Relaxed surfaces of SeS2K4Rb2 (P-3m1)

Miller indices refer to the conventional cell with roughly a = 5.4 Å, c = 13.2 Å. A slab's termination, or an adsorbate's site, needn't be the most stable one. Unless it was free, the lattice is the bulk crystal's, which may come from another functional.

A (0001) slab (4 K, 2 Rb, 2 S and 1 Se atoms), relaxed in r2SCAN:
9
Lattice="5.3968 0 0 -2.6984 4.6738 0 0 0 26.8994" pbc="T T F"
Rb 2.698 1.558 7.963
S 0 3.116 9.109
K 0 0 10.148
K 0 3.116 12.312
Se 0 0 13.45
K 2.698 1.558 14.588
K 0 0 16.752
S 2.698 1.558 17.791
Rb 0 3.116 18.936

A (10-11) slab (12 K, 6 Rb, 6 S and 3 Se atoms), relaxed in r2SCAN:
27
Lattice="5.3968 0 0 2.6984 14.0622 0 0 0 26.9378" pbc="T T F"
Rb 2.698 4.681 7.908
K 5.397 0.067 8.02
K 5.397 9.344 8.086
Se 5.397 12.522 9.029
S 5.397 3.071 9.064
S 2.698 7.875 9.095
K 2.698 1.591 10.191
Rb 5.397 6.256 10.195
K 2.698 10.924 10.153
Rb 5.397 3.119 12.379
K 2.698 7.828 12.366
K 5.397 12.551 12.37
S 2.698 1.502 13.439
S 5.397 6.346 13.499
Se 2.698 10.955 13.469
K 5.397 0.02 14.572
Rb 2.698 4.73 14.558
K 5.397 9.36 14.568
Rb 2.698 1.593 16.743
K 5.397 6.258 16.747
K 2.698 10.986 16.785
S 2.698 14.036 17.843
S 2.698 4.777 17.874
Se 5.397 9.388 17.909
K 2.698 7.782 18.918
K 5.397 12.566 18.852
Rb 5.397 3.168 19.03

A (10-12) slab (12 K, 6 Rb, 6 S and 3 Se atoms), relaxed in r2SCAN with the first 11 atoms held:
27
Lattice="5.3968 0 0 0 16.2258 0 0 0 27.364" pbc="T T F"
K 2.698 5.436 11.77
K 0 13.553 11.773
S 0 3.696 12.45
Rb 2.698 1.858 13.061
K 0 9.983 13.069
Se 2.698 8.148 13.682
K 0 6.313 14.295
Rb 2.698 14.439 14.303
S 0 12.6 14.914
K 0 2.743 15.591
K 2.698 10.861 15.594
K 0 8.243 8.057
S 2.698 6.583 8.809
Rb 0 4.825 9.189
K 2.698 12.73 9.238
Se 0 10.972 9.843
Rb 0 0.819 10.494
K 2.698 9.138 10.551
S 2.698 15.301 11.115
S 2.698 0.996 16.249
K 2.698 7.158 16.813
Rb 0 15.477 16.87
Se 0 5.324 17.521
K 2.698 3.567 18.126
Rb 0 11.471 18.175
S 2.698 9.713 18.555
K 0 8.053 19.307

A (10-13) slab (16 K, 8 Rb, 8 S and 4 Se atoms), relaxed in r2SCAN with the first 18 atoms held:
36
Lattice="5.3968 0 0 2.6984 19.3002 0 0 0 30.3568" pbc="T T F"
Rb 5.397 15.157 12.215
S 2.698 13.234 12.45
K 5.397 11.394 12.772
K 5.397 7.639 13.335
Se 2.698 5.718 13.573
K 5.397 3.798 13.81
K 5.397 0.043 14.373
S 5.397 17.503 14.695
Rb 2.698 15.58 14.93
Rb 2.698 11.761 15.427
S 5.397 9.839 15.661
K 2.698 7.999 15.983
K 2.698 4.243 16.547
Se 5.397 2.323 16.784
K 2.698 0.403 17.021
K 5.397 15.947 17.585
S 2.698 14.108 17.907
Rb 5.397 12.185 18.142
K 5.397 6.789 8.102
Rb 5.397 3.14 8.505
S 2.698 5.069 8.501
K 2.698 11.062 10.112
Se 5.397 9.221 10.379
K 2.698 7.29 10.668
K 2.698 3.521 11.184
S 5.397 1.626 11.515
Rb 5.397 19.187 11.715
Rb 5.397 8.155 18.642
S 2.698 6.416 18.842
K 5.397 4.52 19.172
K 5.397 0.751 19.689
Se 5.397 18.121 19.978
K 2.698 16.28 20.244
S 5.397 2.972 21.855
Rb 2.698 4.902 21.852
K 2.698 1.252 22.255

A (0001) slab (8 K, 4 Rb, 4 S and 2 Se atoms), relaxed in r2SCAN with the first 10 atoms held:
18
Lattice="5.3968 0 0 -2.6984 4.6738 0 0 0 40.1621" pbc="T T F"
Se 0 0 13.45
K 2.698 1.558 14.597
K 0 0 16.768
S 2.698 1.558 17.798
Rb 0 3.116 18.949
Rb 2.698 1.558 21.213
S 0 3.116 22.364
K 0 0 23.394
K 0 3.116 25.565
Se 0 0 26.712
Rb 2.698 1.558 7.963
S 0 3.116 9.109
K 0 0 10.148
K 0 3.116 12.312
K 2.698 1.558 27.85
K 0 0 30.014
S 2.698 1.558 31.053
Rb 0 3.116 32.199
